Relaxed structures from a DFT study of these cases:
- I in place of one Ni atom in the top plane of the ferromagnetic Ni(111) surface
- I in place of one Ni atom 2.0 Å below the ferromagnetic Ni(111) surface
- I in place of one Ni atom 4.0 Å below the ferromagnetic Ni(111) surface

They can include metastable forms, forms that only their symmetry keeps from distorting, and reference structures, such as a clean host or a free molecule. Many lattices were held, and may come from another functional. Learned potentials proposed many of the starting structures, and made any amorphous part.

A slab (1 I and 53 Ni atoms, net moment 32 μB), relaxed in rev-vdW-DF2 with the first 18 atoms held:
54
Lattice="7.4071 0 0 -3.7035 6.4147 0 0 0 23.6" pbc="T T F"
Ni 0 1.425 5.5
Ni 2.469 1.425 5.5
Ni 4.938 1.425 5.5
Ni -1.234 3.564 5.5
Ni 1.234 3.564 5.5
Ni 3.703 3.564 5.5
Ni -2.469 5.702 5.5
Ni 0 5.702 5.5
Ni 2.469 5.702 5.5
Ni 1.234 0.713 7.516
Ni 3.704 0.713 7.516
Ni 6.172 0.713 7.516
Ni 0 2.851 7.516
Ni 2.469 2.851 7.516
Ni 4.938 2.851 7.516
Ni -1.234 4.989 7.516
Ni 1.234 4.989 7.516
Ni 3.704 4.989 7.516
Ni 0 0.001 9.531
Ni 2.469 0 9.532
Ni 4.938 0.001 9.531
Ni -1.234 2.138 9.532
Ni 1.234 2.137 9.531
Ni 3.705 2.137 9.531
Ni -2.468 4.276 9.531
Ni -0.001 4.276 9.531
Ni 2.469 4.276 9.538
Ni 2.469 1.426 11.548
Ni 1.237 3.564 11.55
Ni 3.702 3.564 11.549
Ni -2.469 5.701 11.548
Ni 0.001 5.701 11.548
Ni 2.469 5.699 11.55
Ni 0.001 1.425 11.55
Ni 4.938 1.425 11.55
Ni -1.234 3.563 11.55
Ni 1.226 0.717 13.563
Ni 3.714 0.717 13.563
Ni 6.173 0.723 13.56
Ni -0.009 2.844 13.56
Ni 2.47 2.845 13.574
Ni 4.948 2.844 13.56
Ni -1.234 4.977 13.563
Ni 1.231 4.99 13.574
Ni 3.708 4.99 13.574
Ni 2.47 4.275 15.548
Ni -1.233 6.413 15.536
Ni 1.243 2.14 15.565
Ni 3.697 2.14 15.564
Ni 0.007 4.28 15.565
Ni 4.933 4.279 15.564
Ni 1.234 6.405 15.564
Ni 3.706 6.404 15.564
I -1.226 2.132 16.841

A slab (1 I and 53 Ni atoms, net moment 29.5 μB), relaxed in rev-vdW-DF2 with the first 18 atoms held:
54
Lattice="7.4071 0 0 -3.7035 6.4147 0 0 0 23.6" pbc="T T F"
Ni 0 1.425 5.5
Ni 2.469 1.425 5.5
Ni 4.938 1.425 5.5
Ni -1.234 3.564 5.5
Ni 1.234 3.564 5.5
Ni 3.703 3.564 5.5
Ni -2.469 5.702 5.5
Ni 0 5.702 5.5
Ni 2.469 5.702 5.5
Ni 1.234 0.713 7.516
Ni 3.704 0.713 7.516
Ni 6.172 0.713 7.516
Ni 0 2.851 7.516
Ni 2.469 2.851 7.516
Ni 4.938 2.851 7.516
Ni -1.234 4.989 7.516
Ni 1.234 4.989 7.516
Ni 3.704 4.989 7.516
Ni 2.469 -0.001 9.542
Ni -1.235 2.142 9.53
Ni 1.241 2.142 9.523
Ni 3.697 2.142 9.522
Ni -2.469 4.276 9.542
Ni 0 4.276 9.542
Ni 2.469 4.269 9.523
Ni -3.7 6.413 9.53
Ni 1.231 6.413 9.53
Ni 0.03 1.442 11.511
Ni 4.908 1.442 11.511
Ni 2.469 5.667 11.511
Ni 2.47 1.431 11.559
Ni -1.234 3.571 11.575
Ni 1.241 3.56 11.559
Ni 3.698 3.56 11.559
Ni -2.462 5.698 11.575
Ni -0.006 5.698 11.575
Ni 1.293 0.711 13.616
Ni 3.648 0.711 13.616
Ni 2.471 2.85 13.603
Ni 0.029 2.9 13.616
Ni 4.912 2.899 13.616
Ni 1.207 4.94 13.616
Ni 3.734 4.939 13.616
Ni -1.233 4.988 13.63
I 6.174 0.712 13.699
Ni 1.239 2.138 15.632
Ni 3.704 2.138 15.633
Ni -2.458 4.28 15.646
Ni -0.006 4.28 15.646
Ni 2.471 4.272 15.633
Ni -1.232 6.403 15.646
Ni -1.232 2.187 15.788
Ni -3.657 6.388 15.788
Ni 1.193 6.388 15.788

A slab (1 I and 53 Ni atoms, net moment 29.5 μB), relaxed in rev-vdW-DF2 with the first 18 atoms held:
54
Lattice="7.4071 0 0 -3.7035 6.4147 0 0 0 23.6" pbc="T T F"
Ni 0 1.425 5.5
Ni 2.469 1.425 5.5
Ni 4.938 1.425 5.5
Ni -1.234 3.564 5.5
Ni 1.234 3.564 5.5
Ni 3.703 3.564 5.5
Ni -2.469 5.702 5.5
Ni 0 5.702 5.5
Ni 2.469 5.702 5.5
Ni 1.234 0.713 7.516
Ni 3.704 0.713 7.516
Ni 6.172 0.713 7.516
Ni 0 2.851 7.516
Ni 2.469 2.851 7.516
Ni 4.938 2.851 7.516
Ni -1.234 4.989 7.516
Ni 1.234 4.989 7.516
Ni 3.704 4.989 7.516
Ni 1.234 2.143 9.548
Ni -1.201 2.159 9.497
Ni 3.668 2.159 9.496
Ni 0.003 4.275 9.548
Ni 2.465 4.275 9.548
Ni 1.234 6.375 9.497
Ni -2.47 4.288 9.557
Ni -3.695 6.41 9.557
Ni -1.245 6.41 9.557
Ni 0.059 1.424 11.614
Ni 2.406 1.425 11.614
I 4.936 1.425 11.628
Ni -1.207 3.617 11.614
Ni 1.233 3.564 11.593
Ni 3.673 3.617 11.614
Ni -2.47 5.702 11.625
Ni -0.033 5.65 11.614
Ni 2.499 5.65 11.614
Ni 1.232 0.704 13.681
Ni 0.005 2.855 13.661
Ni 2.46 2.855 13.661
Ni -1.245 4.994 13.68
Ni 1.232 4.981 13.661
Ni 3.709 4.994 13.68
Ni 3.662 0.69 13.752
Ni 6.209 0.69 13.752
Ni 4.936 2.896 13.752
Ni -1.23 2.143 15.705
Ni 1.232 2.138 15.667
Ni 3.694 2.143 15.704
Ni -2.472 4.291 15.716
Ni -0.004 4.277 15.666
Ni 2.467 4.277 15.667
Ni -3.695 6.408 15.716
Ni -1.25 6.408 15.716
Ni 1.231 6.407 15.705
